Relaxed crystal structures

Li2MoN2 (P63/mmc), relaxed in r2SCAN:
{"group": "P6_3/mmc", "cell": {"a": 2.956, "c": 11.496}, "sites": [["Mo", "2b", 0, 0, 0.25], ["N", "4f", "1/3", "2/3", 0.1379], ["Li", "4f", "1/3", "2/3", 0.9344]]}

Li2SrMo2N4 (R-3m), relaxed in r2SCAN:
{"group": "R-3m", "cell": {"a": 3.02, "c": 35.114}, "sites": [["Sr", "3a", 0, 0, 0], ["Mo", "6c", 0, 0, 0.4192], ["N", "6c", 0, 0, 0.2826], ["N", "6c", 0, 0, 0.2108], ["Li", "6c", 0, 0, 0.1458]]}

Li2MgTi2N4 (R-3m), relaxed in r2SCAN:
{"group": "R-3m", "cell": {"a": 3.036, "c": 31.114}, "sites": [["Mg", "3a", 0, 0, 0], ["Ti", "6c", 0, 0, 0.4131], ["N", "6c", 0, 0, 0.2901], ["N", "6c", 0, 0, 0.1166], ["Li", "6c", 0, 0, 0.1893]]}

Li3TaMoN4 (R3m), relaxed in r2SCAN:
{"group": "R3m", "cell": {"a": 3.012, "c": 32.83}, "sites": [["N", "3a", 0, 0, 0], ["Ta", "3a", 0, 0, 0.3667], ["N", "3a", 0, 0, 0.7385], ["Li", "3a", 0, 0, 0.1004], ["Li", "3a", 0, 0, 0.8123], ["N", "3a", 0, 0, 0.1678], ["Mo", "3a", 0, 0, 0.5409], ["N", "3a", 0, 0, 0.244], ["Li", "3a", 0, 0, 0.6201]]}

LiMgBe3N3 (R-3m), relaxed in r2SCAN:
{"group": "R-3m", "cell": {"a": 2.962, "c": 46.645}, "sites": [["Be", "6c", 0, 0, 0.3471], ["N", "6c", 0, 0, 0.3092], ["Mg", "6c", 0, 0, 0.0541], ["N", "6c", 0, 0, 0.4175], ["Be", "6c", 0, 0, 0.2389], ["Be", "6c", 0, 0, 0.4554], ["N", "6c", 0, 0, 0.2009], ["Li", "6c", 0, 0, 0.1517]]}

LiBeN (R-3m), relaxed in r2SCAN:
{"group": "R-3m", "cell": {"a": 3.016, "c": 16.135}, "sites": [["Be", "6c", 0, 0, 0.3728], ["N", "6c", 0, 0, 0.2639], ["Li", "6c", 0, 0, 0.1247]]}

Li2MgTi2N4 (P-4m2), relaxed in r2SCAN:
{"group": "P-4m2", "cell": {"a": 3.191, "c": 9.737}, "sites": [["Mg", "1a", 0, 0, 0], ["Ti", "2f", 0.5, 0.5, 0.2474], ["N", "2g", 0, 0.5, 0.1362], ["N", "2g", 0, 0.5, 0.6353], ["Li", "1d", 0, 0, 0.5], ["Li", "1c", 0.5, 0.5, 0.5]]}

Li2MgTi2N4 (R3m), relaxed in r2SCAN:
{"group": "R3m", "cell": {"a": 3.097, "c": 31.619}, "sites": [["Li", "3a", 0, 0, 0], ["Ti", "3a", 0, 0, 0.4058], ["Ti", "3a", 0, 0, 0.5907], ["N", "3a", 0, 0, 0.2849], ["N", "3a", 0, 0, 0.7103], ["N", "3a", 0, 0, 0.1149], ["N", "3a", 0, 0, 0.8805], ["Mg", "3a", 0, 0, 0.1838], ["Li", "3a", 0, 0, 0.7964]]}
